Relaxed structures: P42/mnm RuO2(100) on P63/mmc Zr2N2S(0001)

4 cells of RuO2(100) on 5 of Zr2N2S(0001), with [001] along [1-100]; the film is strained by +1.0% and +0.6% in the plane and −1.4% along its normal. The learned potential PET-MAD placed the film on the substrate, for up to three pairs of terminations. DFT then relaxed up to 6 Å on each side of the interface, with the rest of the substrate held and the rest of the film rigid, and the same atoms of each slab alone.

The interface (40 N, 48 O, 24 Ru, 20 S and 40 Zr atoms), relaxed in r2SCAN+rVV10:
172
Lattice="0 6.2557 0 -9.0293 -3.1279 0 0 0 51.2" pbc="T T F"
N -7.221 -2.076 6.575
N -9.027 1.052 6.575
N -5.415 1.052 6.575
N -1.803 1.052 6.575
N -3.609 4.18 6.575
Zr -9.027 -1.035 7.114
Zr -5.415 -1.035 7.114
Zr -7.221 2.093 7.114
Zr -3.609 2.092 7.114
Zr -1.804 5.22 7.114
S -7.223 0.002 8.988
S -3.611 0.002 8.988
S 0 0.002 8.988
S -5.417 3.13 8.988
S -1.806 3.13 8.988
Zr -5.42 -1.042 10.884
Zr -7.226 2.085 10.884
Zr -3.615 2.085 10.884
Zr -0.003 2.085 10.884
Zr -1.809 5.213 10.884
N -7.223 -2.085 11.319
N -5.418 1.043 11.319
N -1.806 1.043 11.319
N -3.612 4.17 11.319
N 0 4.17 11.319
N -5.418 -1.043 13.06
N -7.223 2.085 13.06
N -3.612 2.085 13.06
N 0 2.085 13.06
N -1.806 5.213 13.06
Zr -7.223 -2.085 13.505
Zr -5.418 1.043 13.505
Zr -1.806 1.043 13.505
Zr -3.612 4.17 13.505
Zr 0 4.17 13.505
S -7.223 0 15.4
S -3.612 0 15.4
S 0 0 15.4
S -5.418 3.128 15.4
S -1.806 3.128 15.4
Zr -7.223 -2.085 17.295
Zr -5.418 1.043 17.295
Zr -1.806 1.043 17.295
Zr -3.612 4.17 17.295
Zr 0 4.17 17.295
N -5.418 -1.043 17.74
N -7.223 2.085 17.74
N -3.612 2.085 17.74
N 0 2.085 17.74
N -1.806 5.213 17.74
N -7.223 -2.085 19.481
N -5.418 1.043 19.481
N -1.806 1.043 19.481
N -3.612 4.17 19.481
N 0 4.17 19.481
Zr -5.418 -1.043 19.926
Zr -7.223 2.085 19.926
Zr -3.612 2.085 19.926
Zr 0 2.085 19.926
Zr -1.806 5.213 19.926
S -7.223 0 21.821
S -3.612 0 21.821
S 0 0 21.821
S -5.418 3.128 21.821
S -1.806 3.128 21.821
Zr -5.418 -1.043 23.716
Zr -7.223 2.085 23.716
Zr -3.612 2.085 23.716
Zr 0 2.085 23.716
Zr -1.806 5.213 23.716
N -7.223 -2.085 24.161
N -5.418 1.043 24.161
N -1.806 1.043 24.161
N -3.612 4.17 24.161
N 0 4.17 24.161
N -9.023 -1.06 25.896
N -5.404 -1.044 25.903
N -7.209 2.099 25.898
N -3.623 2.067 25.903
N -1.814 5.23 25.897
Zr -7.208 -2.072 26.346
Zr -9.022 1.033 26.347
Zr -1.805 1.052 26.323
Zr -3.603 4.156 26.342
Zr -5.433 1.039 26.358
S -1.825 3.165 28.14
S -7.161 0.032 28.205
S -8.985 3.008 28.198
S -3.639 -0.024 28.343
S -5.356 3.147 28.339
Zr -1.63 0.922 29.967
Zr -7.294 -2.107 30.083
Zr -3.456 4.135 30.114
N -0.073 2.122 30.181
Zr -8.896 0.968 30.254
Zr -5.186 0.961 30.395
N -3.151 2.147 30.589
N -6.854 2.091 30.777
N -1.767 5.188 30.815
N -6.071 -0.813 31.051
O -8.219 -2.479 31.934
O -3.99 3.858 32.031
O -8.406 0.636 32.137
O -4.048 0.562 32.064
Ru -2.943 2.216 32.609
Ru -7.256 -0.905 32.737
Ru -2.853 -0.911 32.695
Ru -7.301 2.218 32.727
O -1.881 0.672 33.383
O -1.912 3.733 33.379
O -6.375 0.649 33.536
O -6.357 3.759 33.475
O -8.649 -0.934 34.084
O -4.111 -0.92 34.15
O -8.679 2.216 34.084
O -4.138 2.194 34.12
Ru -0.572 0.655 34.839
Ru -0.576 3.757 34.845
Ru -5.043 0.631 34.919
Ru -5.035 3.779 34.92
O -1.446 2.209 35.731
O -1.459 5.328 35.698
O -5.93 -0.93 35.779
O -5.934 2.212 35.756
O -8.216 -2.491 36.212
O -8.207 0.64 36.209
O -3.661 0.642 36.255
O -3.66 3.761 36.255
Ru -7.348 -0.925 37.087
Ru -2.804 -0.924 37.097
Ru -7.344 2.204 37.08
Ru -2.809 2.203 37.107
O -6.486 0.64 37.976
O -1.971 0.64 37.976
O -6.486 3.768 37.976
O -1.971 3.768 37.976
O -8.745 -0.92 38.398
O -4.231 -0.92 38.398
O -8.745 2.208 38.398
O -4.231 2.208 38.398
Ru -5.066 0.633 39.291
Ru -0.552 0.633 39.291
Ru -5.066 3.761 39.291
Ru -0.552 3.761 39.291
O -5.913 -0.931 40.167
O -5.913 2.197 40.167
O -1.399 2.197 40.167
O -1.399 5.325 40.167
O -8.17 -2.492 40.625
O -8.17 0.636 40.625
O -3.655 0.636 40.625
O -3.655 3.764 40.625
Ru -7.315 -0.928 41.504
Ru -2.801 -0.928 41.504
Ru -7.315 2.2 41.504
Ru -2.801 2.2 41.504
O -6.465 0.635 42.386
O -1.95 0.635 42.386
O -6.465 3.763 42.386
O -1.95 3.763 42.386
O -8.687 -0.93 42.869
O -4.172 -0.93 42.869
O -8.687 2.198 42.869
O -4.172 2.198 42.869
Ru -5.14 0.631 43.721
Ru -0.626 0.631 43.721
Ru -5.14 3.758 43.721
Ru -0.626 3.758 43.721
O -5.696 -0.933 44.649
O -5.696 2.195 44.649
O -1.181 2.195 44.649
O -1.181 5.322 44.649

The strained slab of P42/mnm RuO2(100) alone (48 O and 24 Ru atoms), relaxed in r2SCAN+rVV10:
72
Lattice="0 6.2557 0 -9.0293 -3.1279 0 0 0 25.92" pbc="T T F"
O -7.903 -2.508 6.495
O -7.903 0.62 6.495
O -3.389 0.62 6.495
O -3.389 3.748 6.495
Ru -7.371 -0.942 7.44
Ru -2.857 -0.942 7.44
Ru -7.371 2.186 7.44
Ru -2.857 2.186 7.44
O -6.396 0.622 8.29
O -1.882 0.622 8.29
O -6.396 3.749 8.29
O -1.882 3.749 8.29
O -8.697 -0.942 8.778
O -4.182 -0.942 8.778
O -8.697 2.185 8.778
O -4.183 2.186 8.778
Ru -5.034 0.621 9.651
Ru -0.52 0.621 9.651
Ru -5.034 3.749 9.651
Ru -0.52 3.749 9.651
O -5.898 -0.942 10.528
O -5.898 2.186 10.528
O -1.383 2.186 10.528
O -1.383 5.313 10.528
O -8.157 -2.506 10.985
O -8.157 0.621 10.985
O -3.643 0.622 10.985
O -3.643 3.749 10.985
Ru -7.31 -0.941 11.866
Ru -2.796 -0.941 11.866
Ru -7.31 2.187 11.866
Ru -2.796 2.187 11.866
O -6.459 0.621 12.746
O -1.944 0.621 12.746
O -6.459 3.749 12.746
O -1.944 3.749 12.746
O -8.719 -0.938 13.168
O -4.205 -0.939 13.168
O -8.719 2.189 13.168
O -4.205 2.189 13.168
Ru -5.04 0.614 14.061
Ru -0.525 0.614 14.061
Ru -5.04 3.742 14.061
Ru -0.525 3.742 14.061
O -5.887 -0.949 14.937
O -5.887 2.179 14.937
O -1.372 2.179 14.937
O -1.372 5.307 14.937
O -8.143 -2.51 15.395
O -8.143 0.618 15.395
O -3.629 0.618 15.395
O -3.629 3.746 15.395
Ru -7.289 -0.946 16.274
Ru -2.774 -0.946 16.274
Ru -7.289 2.182 16.274
Ru -2.774 2.182 16.274
O -6.438 0.617 17.156
O -1.924 0.617 17.156
O -6.438 3.745 17.156
O -1.924 3.745 17.156
O -8.66 -0.949 17.639
O -4.146 -0.949 17.639
O -8.66 2.179 17.639
O -4.146 2.179 17.639
Ru -5.114 0.612 18.491
Ru -0.599 0.612 18.491
Ru -5.114 3.74 18.491
Ru -0.599 3.74 18.491
O -5.67 -0.952 19.419
O -5.67 2.176 19.419
O -1.155 2.176 19.419
O -1.155 5.304 19.419
